Relaxed structures from a DFT study of interstitial H in amorphous In-Ga-Sn oxide (In:Ga:Sn = 4:1:1)

They can include metastable forms and reference structures, such as a clean host or a free molecule. Learned potentials proposed many of the starting structures, and made any amorphous part.

A periodic cell (Ga10HIn40O95Sn10, charge +1), relaxed in r2SCAN:
156
Lattice="12.7366 0 0 0 12.7366 0 0 0 12.7366" pbc="T T T"
O 11.746 8.329 0.199
O 3.27 5.186 0.325
O 12.488 0.255 0.376
O 10.125 11.415 0.522
O 12.229 3.143 0.823
In 0.459 5.089 0.803
In 3.337 0.952 0.871
O 9.534 1.597 0.858
O 4.485 2.696 0.9
O 11.104 5.735 1.011
In 0.952 11.382 1.028
O 6.627 12.263 0.996
In 10.178 3.66 1.057
Ga 10.827 0.306 1.216
O 5.55 7.245 1.297
O 2.097 9.527 1.323
In 7.463 8.169 1.376
O 8.16 4.429 1.496
In 6.536 2.841 1.657
O 9.509 8.356 1.738
O 4.649 10.074 1.794
O 0.717 6.98 1.939
O 12.182 10.619 2.227
In 3.319 4.078 2.251
In 11.367 7.462 2.269
In 10.081 10.235 2.306
O 1.232 4.192 2.518
O 4.603 0.272 2.611
O 2.108 1.266 2.562
O 5.449 4.545 2.64
Sn 5.967 11.381 2.649
In 0.291 2.246 2.693
O 11.585 0.783 2.877
O 7.205 9.718 2.88
Ga 3.242 9.81 2.99
O 10.438 3.754 3.143
O 3.283 6.063 3.151
Sn 5.251 6.484 3.178
O 2.067 11.338 3.159
O 7.309 6.843 3.332
In 8.759 5.148 3.397
Ga 1.73 6.936 3.492
O 6.743 2.525 3.656
O 9.698 11.568 3.744
Sn 3.145 0.121 3.938
O 10.458 6.327 3.892
In 0.461 10 3.931
O 2.111 8.686 3.979
O 11.505 8.785 3.998
O 3.739 3.032 4.148
O 7.039 12.162 4.112
In 11.901 4.698 4.266
O 4.422 10.876 4.27
Ga 5.462 3.695 4.439
O 4.872 8.036 4.456
In 6.951 8.551 4.635
In 11.223 12.556 4.705
O 0.36 2.943 4.771
O 0.505 6.302 4.771
In 6.675 1.114 5.17
O 5.408 5.444 5.174
O 8.231 4.731 5.354
In 8.479 11.17 5.373
O 0.129 11.455 5.359
O 2.157 0.835 5.505
In 10.514 7.697 5.488
O 8.835 8.986 5.52
In 2.324 3.093 5.659
O 10.589 1.43 5.781
O 4.81 0.208 5.922
O 6.02 2.907 6.146
O 6.722 10.153 6.173
O 11.304 4.477 6.256
O 2.523 5.255 6.303
Ga 6.933 5.611 6.285
Sn 4.846 10.842 6.28
In 4.239 7.205 6.402
O 2.799 10.875 6.49
O 10.266 11.497 6.507
O 7.821 0.158 6.641
H 5.105 2.91 6.623
O 6.559 7.398 6.604
In 12.085 2.554 6.726
Ga 9.541 4.537 6.793
Sn 0.886 6.416 6.802
O 9.298 6.536 6.834
Sn 1.334 12.207 6.799
O 2.172 7.941 6.852
Ga 9.414 1.078 7.142
O 8.755 2.834 7.132
O 11.88 7.34 7.171
O 3.852 2.729 7.294
O 1.208 3.188 7.524
O 4.441 9.153 7.488
In 7.91 8.739 7.553
O 12.709 0.601 7.659
Sn 4.452 0.852 7.826
Ga 2.433 9.508 7.771
In 11.279 10.441 7.918
O 6.832 4.922 8.009
O 0.683 10.544 8.024
O 9.958 8.898 8.163
O 5.268 11.664 8.213
In 3.016 4.614 8.284
O 4.31 6.231 8.288
O 2.636 0.271 8.393
O 11.029 2.339 8.544
In 7.227 2.981 8.458
Sn 10.252 6.927 8.592
O 9.965 4.915 8.687
O 1.2 5.795 8.732
O 9.297 0.211 8.788
O 6.076 1.344 8.865
In 7.332 12.195 8.91
In 1.553 1.95 9.111
O 8.111 7.255 9.278
O 7.248 9.964 9.25
In 6.068 6.281 9.364
In 11.271 0.48 9.508
In 4.946 9.839 9.533
O 2.799 10.039 9.525
O 3.015 3.319 9.898
O 11.537 11.157 9.919
Sn 10.394 3.511 10.075
In 1.141 11.231 10.133
O 8.385 2.963 10.185
O 11.411 6.686 10.208
O 0.596 0.597 10.346
Ga 0.199 5.581 10.253
O 12.438 3.801 10.546
O 5.739 8.01 10.554
Sn 7.784 8.552 10.847
O 7.635 12.418 11.008
O 9.762 8.755 11.078
O 10.694 1.715 11.155
O 5.635 5.191 11.212
O 5.12 10.886 11.341
In 8.519 1.411 11.739
In 3.691 3.6 11.817
O 9.771 4.595 11.753
O 0.886 6.182 11.843
O 0.549 10.223 11.848
O 3.142 8.221 11.926
In 11.114 10.141 11.856
In 0.108 1.958 11.958
In 7.638 4.739 12.056
In 10.334 6.878 12.097
O 8.083 6.889 12.235
Ga 6.719 11.346 12.197
In 4.517 6.751 12.296
O 2.139 2.284 12.393
O 7.02 2.74 12.429
O 7.357 9.614 12.491
In 1.137 8.165 12.727
In 3.693 10.117 12.662
O 2.687 11.983 12.687

A periodic cell (Ga10HIn40O95Sn10, charge +1), relaxed in HSE06:
156
Lattice="12.7366 0 0 0 12.7366 0 0 0 12.7366" pbc="T T T"
In 1.136 8.151 -0.001
O 11.746 8.339 0.199
O 3.334 5.183 0.286
O 12.498 0.261 0.385
O 10.156 11.428 0.509
O 9.534 1.606 0.84
O 12.195 3.14 0.824
In 0.382 5.093 0.816
In 3.308 0.95 0.906
O 4.457 2.686 0.891
O 11.063 5.761 1.002
In 0.938 11.369 1.017
O 6.591 12.233 1.007
In 10.153 3.664 1.065
Ga 10.834 0.33 1.205
O 5.583 7.24 1.3
O 2.073 9.517 1.309
In 7.469 8.203 1.377
O 8.159 4.453 1.525
In 6.506 2.878 1.646
O 9.505 8.398 1.781
O 4.619 10.065 1.808
O 0.682 6.966 1.953
In 3.324 4.122 2.234
O 12.186 10.617 2.239
In 11.347 7.474 2.279
In 10.102 10.27 2.282
O 1.251 4.173 2.453
O 4.569 0.251 2.628
O 2.074 1.226 2.582
O 5.439 4.561 2.63
In 0.291 2.252 2.693
Sn 5.935 11.369 2.657
O 11.57 0.802 2.875
O 7.15 9.703 2.89
Ga 3.214 9.797 2.985
O 10.443 3.792 3.137
O 3.29 6.104 3.107
Sn 5.262 6.493 3.182
O 2.046 11.308 3.152
O 7.308 6.848 3.347
In 8.767 5.173 3.415
Ga 1.717 6.927 3.491
O 6.689 2.506 3.628
O 9.694 11.562 3.74
Sn 3.11 0.072 3.931
O 10.463 6.338 3.908
In 0.45 9.998 3.942
O 2.089 8.678 3.971
O 11.534 8.762 4.025
O 3.706 3.091 4.136
O 7.02 12.144 4.103
In 11.885 4.699 4.3
O 4.389 10.881 4.287
Ga 5.44 3.694 4.428
O 4.883 8.014 4.487
In 6.95 8.546 4.644
In 11.216 12.552 4.69
O 0.365 2.954 4.762
O 0.532 6.261 4.787
In 6.665 1.102 5.143
O 5.419 5.44 5.162
O 0.15 11.494 5.328
O 8.238 4.737 5.359
In 8.473 11.165 5.361
O 2.194 0.818 5.509
In 10.516 7.704 5.503
O 8.826 8.977 5.527
In 2.324 3.086 5.661
O 10.617 1.406 5.799
O 4.839 0.192 5.948
O 6.005 2.893 6.114
O 6.717 10.149 6.164
O 11.29 4.441 6.264
O 2.518 5.233 6.331
Ga 6.927 5.597 6.284
Sn 4.853 10.847 6.287
In 4.268 7.224 6.433
O 2.804 10.878 6.506
O 10.281 11.449 6.463
O 7.838 0.163 6.594
H 5.112 2.895 6.606
O 6.574 7.388 6.628
In 12.091 2.544 6.734
Ga 9.537 4.531 6.804
Sn 0.913 6.41 6.815
O 9.319 6.527 6.837
Sn 1.339 12.204 6.791
O 2.194 7.929 6.875
Ga 9.405 1.081 7.124
O 8.753 2.831 7.136
O 11.895 7.287 7.163
O 3.857 2.716 7.304
O 1.213 3.159 7.52
O 4.446 9.169 7.495
In 7.93 8.741 7.554
O 12.734 0.596 7.661
Sn 4.469 0.847 7.822
Ga 2.434 9.513 7.773
In 11.26 10.46 7.923
O 6.843 4.914 8.011
O 0.669 10.545 8.008
O 9.991 8.876 8.134
O 5.288 11.661 8.226
In 3.027 4.601 8.29
O 4.338 6.202 8.282
O 2.662 0.262 8.38
In 7.241 2.984 8.47
O 11.045 2.341 8.555
Sn 10.265 6.914 8.582
O 9.319 0.165 8.743
O 9.959 4.911 8.7
O 1.207 5.777 8.744
O 6.097 1.342 8.836
In 7.347 12.2 8.924
In 1.571 1.914 9.086
O 7.291 9.983 9.238
In 6.1 6.303 9.349
O 8.138 7.273 9.278
In 11.269 0.49 9.504
In 4.946 9.861 9.532
O 2.788 10.048 9.521
O 3.003 3.303 9.9
O 11.536 11.171 9.906
Sn 10.392 3.505 10.081
In 1.117 11.222 10.11
O 8.422 2.887 10.155
O 11.405 6.686 10.205
O 0.603 0.595 10.336
Ga 0.197 5.584 10.262
O 5.769 8.052 10.504
O 12.406 3.823 10.575
Sn 7.8 8.577 10.833
O 7.616 12.447 11.019
O 9.771 8.784 11.07
O 10.708 1.705 11.151
O 5.733 5.285 11.207
O 5.108 10.874 11.35
In 8.504 1.437 11.744
In 3.599 3.562 11.831
O 9.739 4.578 11.754
In 11.122 10.149 11.846
O 0.541 10.228 11.83
O 0.869 6.173 11.868
In 0.081 1.955 11.954
O 3.16 8.209 11.957
In 7.644 4.809 12.114
In 10.341 6.906 12.084
O 8.123 6.938 12.249
Ga 6.706 11.351 12.195
In 4.552 6.755 12.297
O 2.099 2.25 12.409
O 7.042 2.798 12.441
O 7.366 9.626 12.474
In 3.684 10.113 12.672
O 2.693 11.973 12.735

A periodic cell (Ga10HIn40O95Sn10, charge -1), relaxed in r2SCAN:
156
Lattice="12.7366 0 0 0 12.7366 0 0 0 12.7366" pbc="T T T"
In 1.081 8.254 0.024
O 11.715 8.425 0.235
O 12.541 0.308 0.351
O 10.175 11.428 0.512
O 2.862 5.05 0.565
In 3.425 0.926 0.838
O 9.604 1.619 0.822
O 12.324 3.186 0.763
In 0.582 5.131 0.806
O 4.494 2.707 0.912
In 10.243 3.696 1.006
O 11.152 5.771 0.963
In 0.988 11.441 0.993
O 6.635 12.259 0.977
Ga 10.877 0.317 1.191
O 2.097 9.628 1.344
O 5.472 7.137 1.395
In 7.427 8.113 1.371
O 8.165 4.461 1.511
In 6.508 2.918 1.696
O 4.671 10.096 1.698
O 9.503 8.328 1.764
O 0.75 7.049 1.946
O 12.24 10.722 2.244
In 11.379 7.445 2.281
In 10.154 10.202 2.276
In 3.195 3.909 2.421
O 2.209 1.564 2.51
O 4.631 0.267 2.603
Sn 5.995 11.345 2.632
In 0.24 2.288 2.68
O 1.05 4.29 2.692
O 5.319 4.414 2.734
O 7.203 9.661 2.834
O 11.607 0.785 2.864
Ga 3.303 9.936 2.981
O 10.493 3.771 3.09
O 2.229 11.521 3.218
O 3.238 5.957 3.263
Sn 5.235 6.325 3.282
In 8.793 5.137 3.412
O 7.284 6.783 3.355
Ga 1.763 6.981 3.514
O 6.758 2.542 3.714
O 9.726 11.564 3.677
O 10.491 6.324 3.899
O 2.176 8.745 3.936
In 0.54 10.043 3.899
Sn 3.204 0.459 3.968
O 11.551 8.815 3.963
O 7.128 12.114 4.062
In 11.984 4.718 4.228
O 4.691 10.573 4.197
O 3.712 2.849 4.31
O 4.854 7.864 4.529
In 6.881 8.553 4.606
Ga 5.441 3.5 4.708
In 11.257 12.51 4.687
O 0.345 2.922 4.79
O 0.517 6.383 4.795
In 6.855 1.052 5.13
O 8.222 4.7 5.345
O 5.427 5.28 5.265
In 8.549 11.099 5.339
O 0.205 11.477 5.319
O 8.819 8.926 5.448
O 2.062 0.939 5.509
In 10.531 7.723 5.476
O 4.697 0.15 5.631
O 10.561 1.362 5.763
In 2.244 3.168 5.802
O 11.281 4.458 6.191
O 6.762 10.136 6.151
Sn 4.865 10.839 6.202
O 5.892 2.469 6.316
Ga 6.979 5.641 6.303
O 2.515 5.296 6.374
O 2.814 10.822 6.371
O 10.387 11.311 6.354
In 4.262 7.192 6.486
O 7.918 0.089 6.642
O 6.563 7.408 6.58
In 12.051 2.52 6.681
Ga 9.546 4.518 6.77
Sn 0.874 6.47 6.821
O 9.287 6.514 6.806
Sn 1.412 12.216 6.765
O 2.193 7.96 6.869
O 8.706 2.826 7.075
Ga 9.455 1.121 7.213
O 11.854 7.355 7.164
Sn 4.621 1.067 7.511
O 3.561 2.776 7.526
In 7.902 8.754 7.531
O 4.47 9.18 7.47
O 12.729 0.568 7.615
O 1.025 3.285 7.581
Ga 2.472 9.543 7.748
In 11.312 10.442 7.915
O 6.748 4.923 7.978
O 0.74 10.555 8.01
O 5.347 11.761 8.007
O 9.965 8.91 8.113
O 2.807 0.256 8.198
In 7.177 2.993 8.42
In 2.967 4.738 8.408
O 4.315 6.287 8.385
O 10.919 2.277 8.454
Sn 10.185 6.927 8.589
O 9.437 0 8.711
O 9.957 4.889 8.667
O 1.158 5.924 8.765
O 6.063 1.345 8.9
In 7.364 12.236 8.87
In 1.786 1.936 8.952
O 8.166 7.308 9.247
O 7.272 10.022 9.22
In 11.379 0.478 9.456
In 5.021 9.881 9.457
O 2.861 10.065 9.511
In 6.023 6.155 9.556
O 11.622 11.151 9.906
O 2.745 3.501 10.022
Sn 10.383 3.462 10.045
O 8.478 2.692 10.056
In 1.211 11.26 10.111
O 0.731 0.628 10.248
O 11.341 6.714 10.213
H 7.343 5.043 10.328
Ga 0.143 5.62 10.262
O 12.374 3.853 10.525
O 5.801 8.046 10.464
Sn 7.775 8.575 10.823
O 7.676 12.405 10.994
O 10.808 1.674 11.116
O 9.75 8.812 11.086
O 5.14 10.905 11.286
O 5.061 5.193 11.394
In 8.536 1.404 11.748
O 9.769 4.508 11.753
O 0.837 6.288 11.824
In 11.128 10.195 11.808
O 0.577 10.261 11.834
In 0.176 1.993 11.868
In 3.62 3.642 11.882
O 3.081 8.222 11.982
In 7.656 4.776 12.08
In 10.33 6.946 12.116
Ga 6.733 11.342 12.174
O 8.097 6.935 12.297
O 2.192 2.192 12.373
O 7.063 2.77 12.46
O 7.336 9.605 12.492
In 4.176 6.637 12.6
In 3.71 10.127 12.6
O 2.723 11.996 12.628

A periodic cell (Ga10HIn40O95Sn10, charge -1), relaxed in HSE06:
156
Lattice="12.7366 0 0 0 12.7366 0 0 0 12.7366" pbc="T T T"
In 1.069 8.263 0.037
O 11.713 8.456 0.245
O 12.553 0.322 0.367
O 10.204 11.439 0.506
O 2.831 5.04 0.568
In 3.407 0.947 0.845
O 9.619 1.63 0.801
O 12.328 3.188 0.771
In 0.56 5.14 0.82
O 4.475 2.719 0.895
In 10.259 3.7 1.028
O 11.147 5.796 0.963
In 0.977 11.44 0.977
O 6.617 12.196 0.986
Ga 10.887 0.334 1.188
O 2.065 9.639 1.339
O 5.487 7.115 1.393
In 7.437 8.113 1.365
O 8.189 4.47 1.531
In 6.488 2.968 1.682
O 4.638 10.071 1.713
O 9.504 8.358 1.791
O 0.731 7.05 1.953
In 11.364 7.446 2.296
In 10.185 10.222 2.26
O 12.248 10.74 2.255
In 3.191 3.943 2.423
O 2.187 1.528 2.512
O 4.611 0.24 2.603
Sn 5.971 11.306 2.635
In 0.245 2.287 2.688
O 1.055 4.284 2.69
O 5.304 4.434 2.714
O 7.152 9.616 2.838
O 11.593 0.801 2.871
Ga 3.281 9.934 2.994
O 10.505 3.796 3.098
O 3.246 5.995 3.232
O 2.214 11.502 3.242
Sn 5.246 6.329 3.289
In 8.8 5.137 3.439
O 7.286 6.77 3.362
Ga 1.751 6.981 3.513
O 6.723 2.53 3.678
O 9.742 11.53 3.697
O 10.493 6.325 3.911
O 2.154 8.745 3.93
In 0.529 10.048 3.903
Sn 3.187 0.427 3.95
O 11.569 8.801 3.973
O 7.126 12.078 4.036
In 11.989 4.716 4.249
O 4.674 10.568 4.209
O 3.69 2.874 4.284
O 4.877 7.843 4.556
In 6.903 8.528 4.619
Ga 5.423 3.481 4.699
In 11.248 12.514 4.691
O 0.342 2.919 4.791
O 0.523 6.374 4.8
In 6.823 1.021 5.068
O 5.439 5.257 5.252
In 8.546 11.089 5.34
O 0.192 11.477 5.323
O 8.235 4.714 5.373
O 2.067 0.923 5.486
In 10.541 7.72 5.482
O 8.827 8.92 5.466
O 4.694 0.138 5.621
O 10.576 1.366 5.77
In 2.238 3.15 5.79
O 6.76 10.119 6.143
O 11.29 4.442 6.198
Sn 4.874 10.844 6.203
O 5.898 2.439 6.265
Ga 6.953 5.603 6.33
O 2.468 5.265 6.371
O 2.821 10.827 6.384
O 10.368 11.338 6.38
In 4.289 7.227 6.507
O 7.915 0.096 6.579
O 6.585 7.386 6.595
In 12.056 2.517 6.694
Ga 9.565 4.531 6.792
Sn 0.89 6.478 6.822
O 9.329 6.514 6.819
Sn 1.419 12.217 6.751
O 2.216 7.954 6.885
O 8.724 2.843 7.116
Ga 9.422 1.116 7.167
O 11.877 7.352 7.156
Sn 4.641 1.09 7.474
O 3.587 2.786 7.473
In 7.921 8.739 7.54
O 4.479 9.197 7.477
O 12.733 0.544 7.607
O 1.046 3.228 7.58
Ga 2.477 9.55 7.748
In 11.326 10.438 7.893
O 6.732 4.912 8.021
O 0.739 10.549 8.001
O 5.366 11.771 7.996
O 9.995 8.909 8.099
O 2.83 0.274 8.156
O 4.293 6.25 8.345
In 2.944 4.704 8.382
O 10.963 2.299 8.475
In 7.219 3.002 8.47
Sn 10.207 6.934 8.592
O 9.387 0.076 8.709
O 9.984 4.899 8.688
O 1.152 5.903 8.76
O 6.083 1.357 8.858
In 7.356 12.243 8.876
In 1.797 1.901 8.954
O 8.217 7.317 9.246
O 7.286 10.028 9.212
In 11.366 0.487 9.432
In 5.028 9.891 9.454
O 2.859 10.082 9.503
In 5.939 6.133 9.584
O 11.597 11.167 9.876
O 2.78 3.449 9.984
O 8.501 2.735 10.1
Sn 10.419 3.466 10.052
In 1.185 11.25 10.084
O 0.73 0.61 10.238
O 11.35 6.731 10.216
Ga 0.15 5.637 10.271
H 7.279 5.071 10.389
O 5.831 8.049 10.405
O 12.389 3.872 10.548
Sn 7.791 8.562 10.804
O 7.649 12.431 11.006
O 10.83 1.67 11.104
O 9.755 8.833 11.093
O 4.915 5.235 11.339
O 5.132 10.876 11.292
In 8.531 1.42 11.753
O 9.817 4.492 11.77
O 0.82 6.304 11.845
In 11.125 10.213 11.788
O 0.56 10.276 11.812
In 0.169 1.988 11.867
In 3.573 3.648 11.869
O 3.078 8.225 12.025
In 7.75 4.781 12.091
In 10.361 6.983 12.117
Ga 6.729 11.323 12.168
O 8.141 6.94 12.301
O 2.179 2.183 12.354
O 7.082 2.807 12.474
O 7.335 9.582 12.464
In 4.136 6.626 12.648
In 3.699 10.132 12.617
O 2.734 11.997 12.673

A periodic cell (Ga10HIn40O95Sn10, charge +1), relaxed in r2SCAN:
156
Lattice="12.7366 0 0 0 12.7366 0 0 0 12.7366" pbc="T T T"
In 1.111 8.215 0.014
O 11.727 8.41 0.234
O 12.486 0.291 0.266
O 3.18 5.139 0.408
O 10.164 11.407 0.488
In 3.396 0.908 0.844
O 9.521 1.62 0.812
O 12.257 3.173 0.774
In 0.54 5.102 0.769
O 4.51 2.665 0.926
In 10.191 3.682 1.025
O 11.136 5.743 0.963
In 0.934 11.431 0.952
O 6.557 12.247 0.975
Ga 10.829 0.335 1.115
O 2.054 9.627 1.329
O 5.571 7.093 1.355
In 7.447 8.122 1.374
O 8.142 4.434 1.547
In 6.542 2.84 1.725
O 9.508 8.306 1.727
O 4.639 10.023 1.698
O 0.745 6.992 1.927
In 10.192 10.184 2.237
In 3.276 3.95 2.327
In 11.379 7.412 2.271
O 12.236 10.793 2.291
O 2.132 1.403 2.49
O 4.597 0.218 2.63
In 0.257 2.289 2.65
O 1.187 4.227 2.559
Sn 5.949 11.285 2.61
O 11.557 0.836 2.784
O 5.365 4.383 2.763
O 7.187 9.622 2.859
Ga 3.279 9.878 2.985
O 10.449 3.772 3.118
O 3.262 5.945 3.23
Sn 5.251 6.311 3.242
O 2.199 11.432 3.296
O 7.289 6.74 3.417
In 8.766 5.121 3.451
Ga 1.761 6.931 3.487
O 9.765 11.48 3.707
O 6.77 2.506 3.752
O 10.46 6.323 3.915
O 2.159 8.686 3.93
O 11.55 8.8 3.924
In 0.543 10.024 3.91
Sn 3.139 0.396 3.963
O 7.14 12.083 3.971
In 11.928 4.711 4.248
O 4.674 10.529 4.205
O 3.696 2.8 4.271
O 4.857 7.821 4.523
In 6.871 8.509 4.629
In 11.281 12.549 4.568
Ga 5.412 3.472 4.7
O 0.297 2.939 4.752
O 0.5 6.339 4.767
In 6.653 0.926 5.073
O 5.421 5.233 5.3
In 8.483 11.056 5.262
O 8.273 4.686 5.449
O 0.054 11.377 5.394
O 1.963 0.896 5.48
In 10.551 7.747 5.459
O 8.824 8.941 5.468
O 4.634 0.123 5.643
O 10.528 1.375 5.689
In 2.21 3.13 5.75
O 6.72 10.101 6.145
H 8.406 2.888 6.151
Sn 4.805 10.779 6.207
O 5.956 2.447 6.338
O 11.336 4.51 6.25
O 2.489 5.265 6.338
Ga 6.935 5.593 6.339
In 4.206 7.169 6.448
O 2.752 10.803 6.379
O 10.198 11.545 6.501
O 7.79 0.033 6.602
O 6.553 7.363 6.637
In 11.989 2.508 6.709
Sn 0.842 6.432 6.805
O 9.321 6.617 6.846
Sn 1.333 12.196 6.766
Ga 9.628 4.699 6.854
O 2.158 7.928 6.866
Ga 9.516 0.631 7.025
O 8.816 2.793 7.029
O 11.867 7.408 7.171
Sn 4.567 1.012 7.541
O 3.557 2.739 7.459
In 7.895 8.761 7.526
O 4.425 9.142 7.476
O 12.581 0.495 7.586
O 1.022 3.22 7.555
Ga 2.415 9.514 7.753
In 11.308 10.515 7.895
O 0.698 10.543 8.026
O 5.284 11.728 8.006
O 6.881 4.877 8.054
O 9.947 8.994 8.144
O 2.73 0.24 8.201
In 2.976 4.695 8.347
O 4.332 6.236 8.327
In 7.175 2.882 8.368
O 10.973 2.388 8.532
Sn 10.238 7.034 8.629
O 9.971 4.987 8.707
O 1.158 5.859 8.742
O 9.307 0.156 8.785
O 6.011 1.305 8.925
In 7.287 12.207 8.894
In 1.79 1.95 8.977
O 7.214 9.988 9.23
O 8.123 7.292 9.273
In 6.087 6.256 9.4
In 11.313 0.552 9.485
In 4.951 9.868 9.469
O 2.812 10.061 9.506
O 11.565 11.22 9.898
O 2.906 3.471 9.995
O 8.378 2.903 10.079
Sn 10.363 3.534 10.078
In 1.174 11.292 10.107
O 0.692 0.678 10.239
O 11.39 6.762 10.236
Ga 0.167 5.633 10.266
O 5.737 8.018 10.525
O 12.356 3.894 10.612
Sn 7.746 8.584 10.84
O 7.635 12.422 10.996
O 10.709 1.737 11.142
O 9.733 8.784 11.065
O 5.579 5.202 11.277
O 5.115 10.899 11.282
In 8.492 1.446 11.693
O 9.684 4.591 11.756
O 0.889 6.254 11.832
O 0.554 10.244 11.802
In 11.116 10.177 11.772
In 0.166 2.019 11.875
In 3.717 3.599 11.865
O 3.126 8.211 11.977
In 7.584 4.782 12.146
In 10.31 6.935 12.125
O 8.06 6.912 12.244
Ga 6.702 11.351 12.171
O 2.18 2.262 12.409
In 4.442 6.715 12.389
O 7.018 2.768 12.464
O 7.325 9.615 12.5
In 3.675 10.132 12.599
O 2.681 11.999 12.612

A periodic cell (Ga10HIn40O95Sn10, charge +1), relaxed in HSE06:
156
Lattice="12.7366 0 0 0 12.7366 0 0 0 12.7366" pbc="T T T"
In 1.121 8.196 0.034
O 11.735 8.415 0.234
O 12.482 0.286 0.265
O 3.289 5.151 0.35
O 10.19 11.411 0.491
O 9.51 1.621 0.788
O 12.208 3.167 0.78
In 0.435 5.101 0.78
In 3.361 0.905 0.883
O 4.48 2.648 0.914
In 0.915 11.417 0.939
In 10.154 3.676 1.035
O 11.086 5.769 0.961
O 6.524 12.207 0.992
Ga 10.828 0.356 1.102
O 2.023 9.62 1.332
O 5.617 7.109 1.356
In 7.466 8.164 1.363
O 8.139 4.455 1.56
In 6.516 2.878 1.708
O 4.61 10.006 1.732
O 9.513 8.359 1.767
O 0.706 6.968 1.943
In 10.217 10.219 2.24
In 3.308 4.019 2.284
In 11.357 7.426 2.282
O 12.247 10.814 2.319
O 2.065 1.279 2.505
O 1.241 4.189 2.463
In 0.272 2.295 2.641
Sn 5.925 11.266 2.628
O 4.567 0.188 2.655
O 5.37 4.416 2.727
O 11.539 0.868 2.774
O 7.15 9.607 2.869
Ga 3.276 9.849 3.027
O 10.433 3.81 3.115
O 3.277 5.994 3.175
Sn 5.268 6.328 3.24
O 7.29 6.745 3.447
O 2.206 11.375 3.362
In 8.762 5.147 3.46
Ga 1.744 6.913 3.487
O 6.71 2.485 3.713
O 9.771 11.476 3.728
O 10.459 6.338 3.927
O 2.133 8.665 3.933
O 11.575 8.785 3.949
In 0.539 10.024 3.929
Sn 3.112 0.346 3.971
O 7.13 12.059 3.971
O 3.664 2.846 4.23
O 4.679 10.505 4.238
In 11.886 4.709 4.289
In 11.288 12.563 4.54
O 4.871 7.8 4.553
In 6.871 8.511 4.641
O 0.301 2.965 4.726
Ga 5.384 3.457 4.687
O 0.519 6.287 4.781
In 6.648 0.917 5.042
O 5.43 5.217 5.272
In 8.48 11.051 5.266
O 8.274 4.688 5.446
O 0.06 11.414 5.378
O 1.977 0.898 5.484
In 10.55 7.752 5.471
O 8.822 8.939 5.479
O 4.635 0.111 5.646
O 10.556 1.353 5.707
In 2.208 3.136 5.73
H 8.39 2.896 6.154
O 6.722 10.092 6.155
Sn 4.816 10.787 6.227
O 5.945 2.428 6.298
O 11.307 4.467 6.261
Ga 6.921 5.58 6.324
O 2.487 5.258 6.355
O 2.758 10.814 6.401
In 4.227 7.196 6.481
O 10.196 11.524 6.512
O 7.8 0.035 6.563
In 11.991 2.5 6.721
O 6.568 7.353 6.658
Sn 0.873 6.43 6.816
O 9.341 6.605 6.846
Sn 1.335 12.201 6.763
Ga 9.611 4.686 6.865
O 2.176 7.927 6.897
Ga 9.52 0.596 7.011
O 8.805 2.794 7.024
O 11.881 7.356 7.16
O 3.569 2.756 7.422
Sn 4.573 1.035 7.509
O 1.031 3.192 7.535
In 7.911 8.763 7.529
O 4.429 9.159 7.492
O 12.606 0.501 7.602
Ga 2.416 9.529 7.76
In 11.296 10.52 7.913
O 6.89 4.871 8.043
O 0.684 10.549 8.018
O 5.297 11.735 8.012
O 9.979 8.966 8.119
O 2.75 0.262 8.172
In 2.997 4.675 8.34
O 4.356 6.207 8.318
In 7.192 2.889 8.375
O 10.984 2.389 8.543
Sn 10.251 7.016 8.615
O 9.962 4.979 8.718
O 1.173 5.831 8.75
O 9.303 0.146 8.772
O 6.02 1.317 8.878
In 7.286 12.22 8.899
In 1.78 1.928 8.956
O 7.245 10.007 9.222
O 8.152 7.309 9.27
In 6.121 6.279 9.375
In 11.306 0.558 9.482
In 4.953 9.89 9.478
O 2.804 10.084 9.503
O 11.557 11.232 9.895
O 2.936 3.42 9.97
O 8.4 2.868 10.063
Sn 10.363 3.527 10.083
In 1.151 11.286 10.095
O 0.697 0.673 10.236
O 11.388 6.754 10.227
Ga 0.171 5.631 10.271
O 5.771 8.055 10.475
O 12.344 3.902 10.623
Sn 7.767 8.605 10.823
O 7.593 12.457 11.003
O 10.718 1.731 11.135
O 9.748 8.813 11.057
O 5.695 5.293 11.25
O 5.096 10.88 11.302
In 8.466 1.471 11.692
O 9.672 4.563 11.759
O 0.546 10.249 11.79
In 11.123 10.186 11.774
In 0.134 2.011 11.877
In 3.632 3.558 11.867
O 0.87 6.235 11.86
O 3.149 8.2 12.019
In 10.325 6.967 12.109
In 7.603 4.829 12.168
O 8.111 6.954 12.249
Ga 6.683 11.356 12.171
O 2.129 2.247 12.436
In 4.507 6.726 12.376
O 7.027 2.813 12.471
O 7.339 9.628 12.475
In 3.664 10.126 12.634
O 2.685 11.988 12.666
